Relaxed structures: Fm-3m Au(111) on P3121 GeO2(10-11)

5 cells of Au(111) on 1 of GeO2(10-11), with [1-21] along [1-210]; the film is strained by −2.1% and −2.6% in the plane and +3.2% along its normal. The learned potential PET-MAD placed the film on the substrate, for up to three pairs of terminations. DFT then relaxed up to 6 Å on each side of the interface, with the rest of the substrate held and the rest of the film rigid, and the same atoms of each slab alone.

The interface (Au25Ge18O36), relaxed in r2SCAN+rVV10:
79
Lattice="4.9275 0 0 -2.4637 7.081 0 0 0 44.8" pbc="T T F"
O 1.524 1.927 6.708
O -0.445 4.033 7.417
Ge 0.605 2.662 7.858
O 2.32 5.785 8.003
Ge -1.002 5.257 8.455
O -0.179 6.808 8.553
Ge 1.492 7.062 8.806
O -0.537 1.62 8.864
O 1.402 3.348 9.344
O -1.032 4.797 10.165
O 1.804 6.716 10.761
Ge 1.156 2.746 10.937
O 2.004 1.218 11.236
Ge 2.807 5.279 11.399
O -0.425 2.464 11.623
Ge 3.618 1 11.825
O 1.726 4.053 11.969
O -1.168 5.784 12.756
O 3.76 0.464 13.467
O 1.726 2.195 14.254
Ge -1.364 5.299 14.429
O -0.559 3.769 14.718
Ge 2.727 0.869 14.814
O 1.905 5.05 14.91
Ge 1.1 3.521 15.199
O -0.737 6.625 15.374
O 3.76 1.275 16.161
O 1.296 3.035 16.872
O -0.737 4.766 17.659
Ge 3.564 0.789 17.834
O 1.905 6.341 18.124
Ge 0.264 3.441 18.219
O 1.905 0.541 18.315
Ge -1.364 6.092 18.605
O 4.19 2.115 18.78
O 1.296 3.846 19.567
O -1.168 5.607 20.278
O 4.203 0.247 21.024
Ge 1.102 3.361 21.244
O 1.91 1.833 21.511
Ge 2.726 6.012 21.631
O -0.559 3.098 21.693
Ge 3.568 1.565 21.98
O 1.731 4.683 22.182
O -1.165 6.413 22.969
O 3.772 1.019 23.614
O 1.865 2.821 24.639
Ge -1.251 5.92 24.646
O -0.388 4.417 24.879
Ge 2.937 1.493 25.076
O 2.064 5.641 25.263
O 1.896 0.146 25.598
Ge 1.185 4.119 25.611
O 4.132 1.821 26.266
Au 1.101 3.776 28.047
Au 1.083 0.876 28.212
Au -1.355 5.179 28.223
Au 1.092 6.57 28.233
Au 3.524 2.33 28.263
Au 1.959 2.345 30.596
Au -0.497 3.727 30.622
Au 4.422 0.903 30.666
Au 1.944 5.146 30.656
Au -0.519 6.577 30.672
Au 2.777 0.888 33.086
Au 0.313 2.304 33.086
Au 2.777 3.72 33.086
Au 0.313 5.137 33.086
Au -2.151 6.553 33.086
Au 1.133 0.882 35.542
Au 3.597 2.298 35.542
Au 1.133 3.714 35.542
Au -1.331 5.13 35.542
Au 1.133 6.547 35.542
Au 4.417 0.883 38.06
Au 1.953 2.299 38.06
Au -0.511 3.715 38.06
Au 1.953 5.131 38.06
Au -0.511 6.548 38.06

The strained slab of Fm-3m Au(111) alone (Au25), relaxed in r2SCAN+rVV10:
25
Lattice="4.9275 0 0 -2.4637 7.081 0 0 0 23.04" pbc="T T F"
Au 1.138 0.887 6.606
Au 3.602 2.303 6.606
Au 1.138 3.719 6.606
Au -1.326 5.135 6.606
Au 1.138 6.551 6.606
Au 4.42 0.892 9.091
Au 1.956 2.308 9.091
Au -0.508 3.724 9.091
Au 1.956 5.14 9.091
Au -0.508 6.557 9.091
Au 2.77 0.893 11.52
Au 0.306 2.309 11.52
Au 2.77 3.726 11.52
Au 0.306 5.142 11.52
Au -2.158 6.558 11.52
Au 1.126 0.887 13.976
Au 3.59 2.304 13.976
Au 1.126 3.72 13.976
Au -1.338 5.136 13.976
Au 1.126 6.552 13.976
Au 4.41 0.888 16.494
Au 1.946 2.304 16.494
Au -0.518 3.72 16.494
Au 1.946 5.137 16.494
Au -0.518 6.553 16.494
